Relaxed structures from a DFT study of S on O's site in HfZrO4 (P21)

They can include metastable forms and reference structures, such as a clean host or a free molecule. Learned potentials proposed many of the starting structures, and made any amorphous part.

A periodic cell (Hf16O63SZr16, charge +4), relaxed in r2SCAN:
96
Lattice="-0.0046 0 10.5321 10.0993 0 5.2652 -0.0023 10.1551 5.266" pbc="T T T"
O 2.076 0.734 1.945
Zr 1.267 2.604 2.348
Zr 3.796 0.028 2.786
O 2.885 3.313 3.335
O 0.175 6.235 3.804
O 5.166 1.302 3.891
O 0.243 3.646 4.049
O 2.73 0.846 4.534
O 2.848 5.862 4.526
O 7.897 0.641 4.836
Hf 3.846 2.631 5.09
Hf 5.955 0.079 5.382
Hf 1.217 5.012 5.373
O 2.186 3.279 6.003
O 7.277 3.296 6.006
O 2.341 8.428 5.976
O 9.921 1.256 6.384
O 4.68 1.339 6.485
O 4.883 6.386 6.465
O 4.869 3.858 6.637
O 2.208 5.768 7.113
O 7.208 5.791 7.181
O 6.837 0.683 7.301
O 2.202 0.727 7.37
Zr 1.316 7.519 7.615
Zr 6.206 2.608 7.749
Zr 6.235 7.626 7.736
Zr 1.192 2.594 7.788
Zr 8.874 5 7.997
Zr 3.98 0.038 8.138
Zr 3.906 5.092 8.063
O 2.917 3.277 8.634
O 7.951 8.288 8.61
O 7.954 3.165 8.659
O 2.804 8.4 8.666
S 9.316 0.508 9.074
O 0.123 1.281 9.099
O 5.248 6.378 9.144
O 0.191 6.545 9.114
O 5.307 1.325 9.263
O 0.213 3.902 9.305
O 5.262 3.855 9.312
O 5.184 8.905 9.309
O 0.029 9.363 9.522
O 7.912 5.722 9.802
O 2.836 5.867 9.776
O 2.919 0.785 9.882
O 8.067 0.73 10.01
Hf 8.978 7.439 10.255
Hf 3.917 2.589 10.372
Hf 3.881 7.597 10.355
Hf 8.92 2.711 10.531
Hf 6.2 5.106 10.711
Hf 1.169 5.162 10.682
Hf 6.142 0.014 10.807
Hf 1.396 10.14 10.998
O 2.2 3.325 11.23
O 7.337 8.432 11.205
O 7.204 3.309 11.278
O 2.22 8.33 11.283
O 10.002 1.317 11.671
O 9.954 6.272 11.676
O 4.859 6.379 11.738
O 4.817 1.304 11.814
O 10.078 8.731 11.829
O 4.857 3.843 11.918
O 4.879 8.908 11.913
O 9.905 3.841 11.961
Zr 8.492 9.905 12.12
O 2.16 5.784 12.424
O 7.234 5.835 12.417
O 7.222 0.745 12.519
Zr 6.205 2.597 13.035
Zr 1.21 7.58 13.047
Zr 6.254 7.628 13.034
Zr 3.878 5.128 13.308
Zr 8.927 5.172 13.328
O 7.997 8.345 13.767
O 7.938 3.279 13.896
O 2.921 8.371 13.883
O 5.26 6.367 14.389
O 5.251 3.845 14.58
O 0.217 8.833 14.603
O 5.291 8.918 14.619
O 7.901 5.874 15.086
Hf 8.943 2.614 15.598
Hf 3.924 7.619 15.599
Hf 8.871 7.637 15.634
Hf 1.272 10.127 15.9
Hf 6.224 5.094 15.96
O 7.262 8.416 16.508
O 9.885 6.368 16.966
O 9.919 3.804 17.144
O 4.891 8.935 17.214
O 9.956 8.886 17.278
Zr 8.917 10.104 18.604

A periodic cell (Hf16O63SZr16, charge -2), relaxed in r2SCAN:
96
Lattice="-0.0046 0 10.5321 10.0993 0 5.2652 -0.0023 10.1551 5.266" pbc="T T T"
O 0.061 1.435 0.941
O 2.322 0.802 1.817
Zr 1.256 2.706 2.284
Zr 3.873 0.033 2.806
O 2.938 3.23 3.336
S 0.202 1.064 3.647
O 5.245 1.287 3.871
O 0.184 6.35 3.913
O 0.183 3.836 4.064
O 7.887 0.731 4.499
O 2.931 0.662 4.625
O 2.83 5.803 4.579
Hf 3.865 2.527 5.094
Hf 6.218 0.025 5.497
Hf 1.15 5.073 5.46
O 2.193 3.278 5.945
O 7.23 3.386 5.939
O 2.195 8.363 6.015
O 4.881 1.301 6.498
O 4.836 6.37 6.514
O 4.848 3.842 6.651
O 7.409 1.094 6.941
O 2.203 0.691 7.186
O 2.144 5.8 7.192
O 7.208 5.832 7.2
Zr 1.175 2.517 7.726
Zr 6.256 2.638 7.699
Zr 1.136 7.647 7.79
Zr 6.235 7.655 7.756
Zr 3.968 0.004 8.059
Zr 3.844 5.098 8.07
Zr 8.907 5.116 8.095
O 2.903 3.244 8.56
O 7.961 8.312 8.637
O 2.879 8.357 8.628
O 7.899 3.365 8.66
O 0.177 1.223 9.012
O 5.278 1.31 9.105
O 0.195 6.248 9.135
O 5.229 6.363 9.143
O 0.194 3.752 9.335
O 5.226 3.849 9.333
O 5.312 8.89 9.324
O 0.189 8.677 9.444
O 7.808 0.717 9.779
O 2.885 0.771 9.774
O 2.838 5.833 9.813
O 7.879 5.891 9.864
Hf 3.918 2.54 10.327
Hf 3.896 7.621 10.331
Hf 8.902 2.539 10.355
Hf 8.973 7.662 10.385
Hf 1.231 0.029 10.668
Hf 6.203 -0.001 10.687
Hf 1.149 5.093 10.655
Hf 6.227 5.093 10.724
Hf 1.235 10.026 10.802
O 2.266 3.364 11.127
O 7.223 3.28 11.222
O 2.191 8.226 11.27
O 7.393 8.535 11.348
O 9.901 1.243 11.703
O 4.889 1.295 11.706
O 4.823 6.352 11.744
O 9.884 6.367 11.764
O 4.74 8.872 11.815
O 4.868 3.816 11.941
O 9.904 3.804 11.93
O 9.943 8.932 11.946
O 7.206 0.717 12.425
O 2.124 5.685 12.493
O 7.174 5.769 12.457
Zr 6.227 2.543 12.994
Zr 6.143 7.692 13.024
Zr 1.209 7.582 13.052
Zr 8.398 9.784 13.19
Zr 8.906 0.002 13.303
Zr 3.885 5.084 13.345
Zr 8.873 5.078 13.341
O 7.943 3.22 13.837
O 7.969 7.937 13.926
O 2.895 8.303 13.895
O 5.215 6.352 14.446
O 5.245 3.819 14.601
O 0.222 8.881 14.618
O 5.153 8.859 14.677
O 7.942 5.69 15.167
Hf 8.868 2.508 15.629
Hf 8.922 7.526 15.697
Hf 3.828 7.601 15.682
Hf 6.195 5.113 15.97
O 7.259 8.373 16.517
O 9.927 6.342 17.043
O 9.873 3.876 17.176
O 4.855 8.893 17.234
O 9.949 8.852 17.277

A periodic cell (Hf16O63SZr16, charge -1, atomic moments summing to 0.7 μB), relaxed in r2SCAN:
96
Lattice="-0.0046 0 10.5321 10.0993 0 5.2652 -0.0023 10.1551 5.266" pbc="T T T"
O 2.303 0.822 1.813
Zr 1.249 2.721 2.279
Zr 3.852 0.034 2.795
O 2.925 3.242 3.328
S 0.228 1.085 3.67
O 5.239 1.283 3.85
O 0.175 6.353 3.906
O 0.18 3.841 4.049
O 7.892 0.765 4.526
O 2.927 0.656 4.622
O 2.827 5.831 4.571
Hf 3.853 2.53 5.089
Hf 6.204 0.063 5.417
Hf 1.152 5.079 5.446
O 2.186 3.282 5.938
O 7.234 3.317 5.947
O 2.221 8.371 6.015
O 10.069 1.396 6.252
O 4.844 1.303 6.467
O 4.843 6.363 6.5
O 4.851 3.834 6.65
O 7.227 0.916 7.063
O 2.183 0.697 7.196
O 2.143 5.787 7.192
O 7.211 5.817 7.193
Zr 1.167 2.538 7.714
Zr 6.238 2.603 7.71
Zr 1.165 7.631 7.788
Zr 6.24 7.643 7.752
Zr 3.904 0.017 8.06
Zr 3.85 5.093 8.061
Zr 8.907 5.105 8.091
O 2.907 3.237 8.553
O 7.9 3.338 8.644
O 2.886 8.357 8.635
O 7.944 8.333 8.656
O 0.183 1.245 9.034
O 5.248 1.284 9.099
O 0.195 6.265 9.136
O 5.23 6.356 9.14
O 0.214 3.778 9.302
O 5.225 3.834 9.326
O 5.304 8.884 9.332
O 0.182 8.691 9.447
O 7.817 0.692 9.783
O 2.87 0.759 9.783
O 2.848 5.853 9.812
O 7.875 5.888 9.854
Hf 3.907 2.534 10.325
Hf 3.907 7.634 10.345
Hf 8.899 2.538 10.356
Hf 8.956 7.658 10.386
Hf 1.162 5.114 10.649
Hf 1.207 0.032 10.688
Hf 6.209 0 10.71
Hf 6.218 5.085 10.705
Hf 1.229 10.024 10.808
O 2.246 3.356 11.112
O 7.213 3.274 11.208
O 2.223 8.249 11.29
O 7.4 8.558 11.376
O 9.896 1.244 11.715
O 4.887 1.297 11.706
O 4.833 6.364 11.742
O 9.89 6.365 11.755
O 4.859 3.824 11.933
O 9.891 3.808 11.91
O 4.842 8.914 11.875
O 9.971 8.911 11.956
O 7.212 0.725 12.44
O 7.18 5.769 12.443
O 2.131 5.691 12.485
Zr 6.227 2.556 12.986
Zr 6.165 7.633 13.016
Zr 1.21 7.58 13.066
Zr 8.498 9.784 13.211
Zr 8.914 0.01 13.315
Zr 3.881 5.082 13.348
Zr 8.886 5.089 13.329
O 7.947 3.237 13.823
O 7.972 7.965 13.935
O 2.909 8.32 13.893
O 5.224 6.344 14.442
O 5.243 3.812 14.597
O 0.215 8.883 14.632
O 5.211 8.884 14.636
O 7.944 5.685 15.161
Hf 8.911 2.552 15.6
Hf 8.923 7.528 15.707
Hf 3.86 7.62 15.669
Hf 6.205 5.083 15.973
O 7.266 8.371 16.534
O 9.937 6.348 17.046
O 9.873 3.881 17.144
O 4.864 8.893 17.23
O 9.959 8.853 17.293

A periodic cell (Hf16O63SZr16, charge +1, atomic moments summing to 0.8 μB), relaxed in r2SCAN:
96
Lattice="-0.0046 0 10.5321 10.0993 0 5.2652 -0.0023 10.1551 5.266" pbc="T T T"
O 2.155 0.803 1.961
Zr 1.244 2.84 2.267
Zr 3.883 0.022 2.824
O 2.923 3.237 3.338
S 0.473 1.069 3.669
O 5.25 1.291 3.863
O 0.145 6.335 3.901
O 0.172 3.817 4.028
O 7.89 0.749 4.555
O 2.808 5.862 4.556
O 2.981 0.618 4.676
Hf 3.863 2.531 5.11
Hf 6.199 0.048 5.42
Hf 1.148 5.078 5.436
O 2.185 3.281 5.937
O 7.225 3.283 5.952
O 2.223 8.401 6.019
O 9.966 1.364 6.338
O 4.846 1.304 6.494
O 4.84 6.37 6.478
O 4.849 3.837 6.642
O 7.158 0.779 7.16
O 2.136 5.785 7.182
O 7.198 5.816 7.171
O 2.184 0.685 7.251
Zr 1.173 2.548 7.705
Zr 6.215 2.601 7.714
Zr 6.235 7.641 7.74
Zr 1.183 7.623 7.767
Zr 3.848 5.093 8.046
Zr 3.909 0.022 8.101
Zr 8.881 5.105 8.069
O 2.916 3.224 8.552
O 7.919 3.29 8.62
O 7.932 8.329 8.65
O 2.878 8.361 8.64
O 0.169 1.258 9.055
O 5.265 1.294 9.149
O 0.156 6.313 9.117
O 5.222 6.364 9.135
O 0.207 3.803 9.277
O 5.242 3.84 9.306
O 5.278 8.898 9.323
O 0.164 8.749 9.432
O 7.934 0.741 9.782
O 2.839 5.853 9.803
O 7.863 5.858 9.837
O 2.866 0.751 9.87
Hf 3.914 2.552 10.329
Hf 3.901 7.627 10.335
Hf 8.858 2.576 10.381
Hf 8.916 7.635 10.385
Hf 1.135 5.145 10.618
Hf 1.16 0.034 10.687
Hf 6.239 0.028 10.722
Hf 6.191 5.104 10.69
Hf 1.289 9.98 10.875
O 2.218 3.339 11.087
O 7.217 3.306 11.214
O 2.227 8.194 11.312
O 7.326 8.487 11.351
O 9.936 1.248 11.655
O 4.849 1.291 11.743
O 4.814 6.364 11.744
O 9.883 6.362 11.745
O 4.849 3.83 11.916
O 9.883 3.809 11.9
O 4.86 8.908 11.92
O 9.957 8.901 11.96
O 7.23 0.766 12.427
O 7.167 5.802 12.441
O 2.078 5.617 12.493
Zr 6.205 2.572 13.004
Zr 6.148 7.601 13
Zr 1.202 7.549 13.097
Zr 8.668 9.936 13.211
Zr 8.905 0 13.322
Zr 8.888 5.09 13.309
Zr 3.859 5.082 13.354
O 7.925 3.259 13.834
O 7.872 8.213 13.928
O 2.908 8.333 13.899
O 5.215 6.356 14.419
O 5.232 3.822 14.59
O 5.254 8.903 14.613
O 0.195 8.876 14.656
O 7.902 5.775 15.109
Hf 8.908 2.561 15.587
Hf 3.86 7.646 15.662
Hf 8.907 7.572 15.688
Hf 6.202 5.085 15.961
O 7.284 8.421 16.546
O 9.913 6.375 17.023
O 9.838 3.908 17.094
O 4.884 8.915 17.212
O 9.979 8.856 17.322

A periodic cell (Hf16O63SZr16, charge +3, atomic moments summing to 0.8 μB), relaxed in r2SCAN:
96
Lattice="-0.0046 0 10.5321 10.0993 0 5.2652 -0.0023 10.1551 5.266" pbc="T T T"
O 1.88 0.576 2.299
Zr 1.177 2.893 2.253
O 2.9 3.172 3.314
S 0.678 0.697 3.403
O 5.29 1.291 3.885
O 0.133 6.289 3.902
O 0.177 3.7 4.016
O 7.905 0.755 4.542
O 2.788 5.862 4.543
O 3.021 0.604 4.696
Hf 3.866 2.54 5.117
Hf 6.2 0.08 5.436
Hf 1.135 5.046 5.426
O 2.189 3.281 5.938
O 7.22 3.3 5.948
O 2.252 8.444 6.008
O 10.094 1.443 6.262
O 4.839 1.314 6.519
O 4.843 6.375 6.479
O 4.842 3.847 6.637
O 7.168 0.854 7.122
O 2.134 5.777 7.158
O 7.191 5.823 7.171
O 2.216 0.698 7.302
Zr 1.169 2.569 7.693
Zr 6.202 2.629 7.712
Zr 1.242 7.605 7.694
Zr 6.232 7.618 7.741
Zr 3.938 0.021 8.128
Zr 3.849 5.091 8.051
Zr 8.847 5.104 8.069
Zr 3.977 10.134 8.141
O 2.904 3.229 8.575
O 7.909 3.3 8.626
O 2.919 8.332 8.629
O 7.91 8.352 8.674
O 0.139 1.244 8.973
O 0.174 6.406 9.135
O 5.22 6.369 9.147
O 5.288 1.297 9.188
O 0.203 3.836 9.269
O 5.23 3.848 9.302
O 5.286 8.908 9.328
O 0.235 8.849 9.365
O 8.029 0.707 9.703
O 2.841 5.845 9.807
O 7.841 5.88 9.837
O 2.861 0.76 9.95
Hf 3.905 2.567 10.34
Hf 3.896 7.611 10.346
Hf 8.811 2.559 10.39
Hf 8.911 7.616 10.377
Hf 1.128 5.166 10.613
Hf 6.252 0.042 10.721
Hf 6.178 5.102 10.69
Hf 1.376 10.006 10.952
O 2.208 3.343 11.136
O 7.193 3.308 11.21
O 2.228 8.182 11.326
O 7.398 8.574 11.438
O 10.03 1.267 11.513
O 9.894 6.367 11.743
O 4.8 1.276 11.796
O 4.8 6.354 11.758
O 4.84 3.828 11.913
O 9.859 3.817 11.9
O 4.884 8.909 11.926
O 9.975 8.911 11.908
O 7.274 0.844 12.36
O 7.172 5.82 12.43
O 2.045 5.592 12.505
Zr 6.197 2.603 13.005
Zr 6.121 7.565 13.013
Zr 1.204 7.527 13.1
Zr 8.556 9.83 13.104
Zr 8.893 5.131 13.319
Zr 3.832 5.056 13.352
O 7.905 3.314 13.841
O 2.91 8.347 13.904
O 7.866 8.17 13.957
O 5.198 6.342 14.418
O 5.205 3.824 14.586
O 0.19 8.841 14.615
O 5.275 8.899 14.621
O 7.912 5.806 15.132
Hf 8.889 2.577 15.558
Hf 3.87 7.634 15.652
Hf 8.907 7.597 15.712
Hf 1.117 10.153 15.85
Hf 6.203 5.084 15.952
O 7.321 8.465 16.579
O 9.901 6.393 17.028
O 9.809 3.939 17.088
O 4.923 8.918 17.213
O 9.995 8.867 17.294
Zr 8.868 10.13 18.553

A periodic cell (Hf16O63SZr16), relaxed in r2SCAN:
96
Lattice="-0.0046 0 10.5321 10.0993 0 5.2652 -0.0023 10.1551 5.266" pbc="T T T"
O 2.175 0.561 1.869
Zr 1.268 2.404 2.275
Zr 3.893 0.022 2.837
O 3.004 3.129 3.259
O 0.147 1.141 3.783
O 5.27 1.272 3.882
O 0.153 6.405 3.877
S 0.404 3.723 4.106
O 7.902 0.735 4.545
O 2.834 0.771 4.557
O 2.873 5.834 4.566
Hf 3.86 2.567 5.099
Hf 1.157 0.006 5.407
Hf 6.224 0.016 5.429
Hf 1.268 5.298 5.63
O 2.146 8.241 5.933
O 7.261 3.293 5.958
O 2.317 3.422 6.063
O 9.946 1.24 6.368
O 4.848 1.285 6.458
O 4.83 6.364 6.468
O 4.907 3.833 6.683
O 2.165 0.739 7.15
O 7.216 0.733 7.158
O 7.165 5.801 7.194
O 2.184 5.862 7.337
Zr 1.196 2.583 7.726
Zr 6.245 2.558 7.711
Zr 6.211 7.633 7.735
Zr 1.161 7.692 7.796
Zr 3.855 0.031 8.04
Zr 8.892 5.113 8.028
Zr 3.9 5.074 8.091
O 2.917 3.248 8.633
O 7.918 3.236 8.624
O 2.885 8.36 8.637
O 7.911 8.351 8.603
O 0.187 1.274 9.08
O 5.235 1.282 9.13
O 5.227 6.365 9.143
O 0.189 6.35 9.164
O 0.211 3.811 9.336
O 5.269 3.828 9.334
O 0.172 8.853 9.345
O 5.236 8.897 9.328
O 2.862 0.739 9.821
O 7.842 0.668 9.802
O 7.881 5.851 9.816
O 2.87 5.811 9.88
Hf 3.919 2.551 10.343
Hf 8.904 7.63 10.348
Hf 8.749 2.395 10.417
Hf 3.859 7.622 10.377
Hf 1.157 5.089 10.7
Hf 6.217 5.116 10.709
O 2.229 3.283 11.193
O 2.181 8.362 11.231
O 7.237 8.37 11.238
O 7.214 3.318 11.255
O 9.919 1.284 11.708
O 4.843 6.364 11.748
O 4.84 1.285 11.757
O 9.867 6.422 11.803
O 4.866 3.833 11.919
O 4.852 8.9 11.927
O 9.918 8.905 11.913
O 9.954 3.867 12.015
O 7.233 0.774 12.396
O 2.14 5.787 12.471
O 7.197 5.79 12.458
Zr 6.205 2.573 13.021
Zr 1.164 7.63 13
Zr 6.213 7.627 12.997
Zr 8.906 0.027 13.318
Zr 3.844 5.066 13.32
Zr 8.915 5.099 13.343
Zr 8.897 10.122 13.283
O 7.933 3.253 13.871
O 7.94 8.288 13.869
O 2.863 8.358 13.877
O 5.222 6.355 14.393
O 5.245 3.827 14.61
O 0.16 8.897 14.568
O 5.237 8.897 14.578
O 7.895 5.815 15.123
Hf 8.929 2.551 15.608
Hf 3.879 7.627 15.612
Hf 8.896 7.615 15.641
Hf 1.182 10.1 15.891
Hf 6.205 5.093 15.968
Hf 6.161 10.147 15.974
O 7.213 8.364 16.5
O 9.885 6.353 17.011
O 9.901 3.79 17.144
O 4.83 8.9 17.194
O 9.895 8.898 17.191

A periodic cell (Hf16O63SZr16, charge +2), relaxed in r2SCAN:
96
Lattice="-0.0046 0 10.5321 10.0993 0 5.2652 -0.0023 10.1551 5.266" pbc="T T T"
O 2.183 0.522 1.837
Zr 1.327 2.356 2.322
Zr 3.887 0.005 2.817
O 0.086 1.115 3.74
O 5.261 1.288 3.859
O 0.159 6.308 3.909
O 7.86 0.749 4.486
O 2.811 0.8 4.498
S 0.738 3.388 4.537
O 2.875 5.799 4.572
Hf 3.967 2.527 5.01
Hf 1.173 0.004 5.409
Hf 6.216 0.004 5.432
Hf 1.183 5.466 5.618
O 1.993 3.259 5.668
O 2.107 8.182 5.916
O 7.296 3.386 6.037
O 9.982 1.26 6.338
O 4.883 1.299 6.442
O 4.843 6.372 6.483
O 4.801 3.813 6.612
O 0.048 4.018 6.937
O 2.189 0.787 7.119
O 7.267 0.84 7.091
O 7.161 5.809 7.215
O 2.203 5.878 7.289
Zr 6.243 2.587 7.705
Zr 6.193 7.645 7.744
Zr 1.139 2.544 7.847
Zr 1.151 7.696 7.831
Zr 3.84 0.027 8.022
Zr 8.824 5.12 8.048
Zr 3.895 5.122 8.1
O 2.896 3.278 8.528
O 2.891 8.355 8.643
O 7.889 8.375 8.605
O 8.051 3.245 8.707
O 0.153 1.226 9.072
O 5.229 1.283 9.094
O 0.201 6.328 9.192
O 5.225 6.382 9.16
O 5.29 3.832 9.287
O 0.177 8.851 9.346
O 5.231 8.91 9.322
O 0.134 3.764 9.522
O 7.772 0.58 9.709
O 2.838 0.775 9.785
O 7.875 5.879 9.827
O 2.861 5.801 9.883
Hf 3.917 2.554 10.311
Hf 3.853 7.622 10.388
Hf 8.874 7.652 10.356
Hf 8.615 2.199 10.454
Hf 6.214 5.133 10.716
Hf 1.163 5.068 10.765
O 2.244 3.256 11.182
O 7.255 3.379 11.263
O 2.186 8.391 11.251
O 7.26 8.43 11.271
O 4.846 1.291 11.732
O 9.947 1.309 11.717
O 4.844 6.378 11.754
O 9.804 6.487 11.839
O 4.877 3.845 11.879
O 4.861 8.908 11.923
O 9.936 8.922 11.896
O 7.335 0.904 12.236
O 2.161 5.822 12.477
O 7.182 5.797 12.47
Zr 6.221 2.609 12.974
Zr 1.153 7.622 12.994
Zr 6.213 7.617 13.013
Zr 8.884 10.095 13.227
Zr 8.886 0.005 13.286
Zr 3.854 5.079 13.303
Zr 8.891 5.111 13.4
O 3.067 3.142 13.74
O 7.937 3.247 13.883
O 7.948 8.268 13.859
O 2.836 8.375 13.888
O 5.208 6.353 14.403
O 5.302 3.828 14.579
O 0.146 8.858 14.552
O 5.21 8.883 14.571
O 7.866 5.853 15.145
Hf 8.856 2.487 15.646
Hf 3.849 7.602 15.605
Hf 8.898 7.627 15.645
Hf 1.181 10.079 15.876
Hf 6.184 5.125 15.961
Hf 6.108 10.11 15.953
O 7.214 8.391 16.526
O 9.858 6.35 17.035
O 4.811 8.895 17.184
O 9.898 8.906 17.181
O 10.047 3.815 17.463

A periodic cell (Hf16O63SZr16, charge +4), relaxed in r2SCAN:
96
Lattice="-0.0046 0 10.5321 10.0993 0 5.2652 -0.0023 10.1551 5.266" pbc="T T T"
O 2.156 0.56 1.846
Zr 1.282 2.374 2.352
Zr 3.881 0.004 2.809
O 2.752 3.313 3.432
O 0.104 1.343 3.822
O 0.162 6.243 3.792
O 5.222 1.313 3.865
O 2.828 0.782 4.501
Hf 3.947 2.545 5.017
Hf 1.181 0.033 5.421
Hf 6.183 0.042 5.425
S 0.799 3.759 5.389
Hf 1.428 6.201 5.387
O 2.144 8.064 5.883
O 2.042 2.977 5.982
O 7.299 3.381 6.031
O 9.926 1.241 6.382
O 4.836 1.306 6.471
O 4.854 6.375 6.46
O 4.816 3.817 6.596
O 7.23 0.804 7.121
O 2.143 0.609 7.213
O 2.111 5.775 7.246
O 7.165 5.827 7.153
Zr 6.234 2.583 7.724
Zr 6.169 7.634 7.724
Zr 1.128 7.676 7.935
Zr 1.23 2.357 7.981
Zr 8.797 5.092 7.979
Zr 3.842 5.106 8.056
O 2.922 3.228 8.567
O 2.902 8.332 8.588
O 7.875 8.358 8.586
O 8.047 3.244 8.705
O 5.235 1.285 9.134
O 5.199 6.37 9.119
O 0.128 1.14 9.154
O 0.177 6.343 9.187
O 5.267 3.829 9.281
O 5.232 8.92 9.294
O 0.177 3.746 9.408
O 0.169 8.939 9.353
O 7.825 0.579 9.727
O 2.798 0.768 9.783
O 2.834 5.805 9.837
O 7.851 5.861 9.773
Hf 3.918 2.54 10.335
Hf 8.776 7.609 10.337
Hf 3.871 7.613 10.354
Hf 8.645 2.202 10.462
Hf 6.144 0 10.698
Hf 1.172 5.048 10.745
Hf 6.198 5.104 10.674
O 2.238 3.241 11.215
O 7.202 3.338 11.228
O 2.175 8.372 11.185
O 7.249 8.461 11.233
O 4.858 6.369 11.719
O 9.944 1.248 11.757
O 4.841 1.282 11.763
O 9.801 6.429 11.793
O 4.839 3.816 11.902
O 4.85 8.9 11.891
O 9.985 8.901 11.95
O 9.964 3.724 11.975
O 7.334 0.891 12.252
O 2.171 5.831 12.44
O 7.204 5.802 12.412
Zr 1.164 7.646 12.878
Zr 6.234 2.604 12.979
Zr 6.261 7.642 12.959
Zr 8.913 10.153 13.232
Zr 3.88 5.113 13.259
Zr 3.882 10.152 13.303
Zr 8.875 5.151 13.38
O 7.99 8.274 13.819
O 7.951 3.289 13.862
O 2.881 8.287 13.894
O 5.303 6.388 14.369
O 5.249 3.829 14.533
O 5.298 8.928 14.512
O 0.155 8.766 14.588
O 7.817 0.792 15.008
O 3.094 5.753 15.095
O 7.88 5.832 15.086
Hf 4.058 7.655 15.547
Hf 8.859 2.508 15.635
Hf 8.872 7.648 15.638
Hf 6.181 5.102 15.937
Hf 1.137 10.064 15.902
O 7.19 8.386 16.501
O 9.865 6.339 16.978
O 4.808 8.909 17.133
O 9.87 8.886 17.165
O 10.023 3.791 17.395
Zr 8.858 10.12 18.563

A periodic cell (Hf16O63SZr16, charge -2), relaxed in r2SCAN:
96
Lattice="-0.0046 0 10.5321 10.0993 0 5.2652 -0.0023 10.1551 5.266" pbc="T T T"
O 2.166 0.529 1.881
Zr 1.291 2.379 2.298
Zr 3.905 0.006 2.843
O 3.04 3.186 3.268
O 0.132 1.098 3.797
O 5.277 1.268 3.884
O 0.178 6.409 3.896
S 0.435 3.671 4.098
O 2.822 0.786 4.544
O 7.899 0.75 4.554
O 2.871 5.873 4.582
Hf 3.848 2.572 5.088
Hf 1.142 0.021 5.403
Hf 6.215 0.03 5.437
Hf 1.232 5.298 5.605
O 2.152 8.278 5.929
O 7.265 3.289 5.958
O 2.338 3.444 6.081
O 9.89 1.229 6.407
O 4.837 1.294 6.463
O 4.833 6.368 6.479
O 4.914 3.843 6.677
O 2.17 0.76 7.145
O 7.197 0.723 7.178
O 7.184 5.789 7.199
O 2.186 5.888 7.313
Zr 1.194 2.598 7.728
Zr 6.234 2.557 7.716
Zr 6.231 7.612 7.742
Zr 1.168 7.686 7.79
Zr 3.848 0.046 8.054
Zr 3.881 5.075 8.082
Zr 8.918 5.065 8.076
O 2.929 3.247 8.629
O 7.91 3.234 8.625
O 7.922 8.384 8.609
O 2.889 8.366 8.651
O 0.209 1.279 9.103
O 5.249 1.272 9.145
O 5.208 6.354 9.137
O 0.201 6.336 9.174
O 0.226 3.812 9.328
O 5.28 3.825 9.333
O 5.26 8.884 9.336
O 0.177 8.834 9.351
O 2.864 0.75 9.827
O 7.841 0.663 9.806
O 7.851 5.9 9.816
O 2.863 5.819 9.87
Hf 8.893 7.641 10.345
Hf 8.758 2.409 10.386
Hf 3.925 2.563 10.356
Hf 3.852 7.626 10.374
Hf 1.156 5.088 10.716
Hf 6.209 5.126 10.71
O 2.249 3.305 11.194
O 2.181 8.377 11.234
O 7.228 3.33 11.26
O 7.242 8.395 11.252
O 9.921 1.309 11.713
O 4.854 6.385 11.74
O 4.849 1.295 11.755
O 9.838 6.424 11.807
O 4.883 3.852 11.911
O 4.846 8.913 11.927
O 9.915 8.899 11.908
O 9.976 3.893 12.021
O 7.233 0.772 12.4
O 2.151 5.81 12.467
O 7.194 5.8 12.467
Zr 6.212 2.588 13.022
Zr 1.16 7.646 13.003
Zr 6.199 7.629 13.001
Zr 8.909 0.043 13.334
Zr 8.917 5.106 13.348
Zr 8.886 10.113 13.286
Zr 3.837 5.058 13.351
O 7.955 3.248 13.866
O 7.937 8.275 13.875
O 2.867 8.375 13.873
O 5.259 6.342 14.422
O 5.283 3.813 14.609
O 0.169 8.905 14.565
O 5.231 8.896 14.583
O 7.911 5.809 15.131
Hf 8.943 2.562 15.622
Hf 3.872 7.627 15.619
Hf 8.905 7.606 15.646
Hf 1.169 10.119 15.917
Hf 6.212 5.093 15.982
Hf 6.164 10.144 15.98
O 7.22 8.355 16.5
O 9.898 6.372 17.029
O 9.908 3.808 17.102
O 4.849 8.9 17.194
O 9.895 8.919 17.191
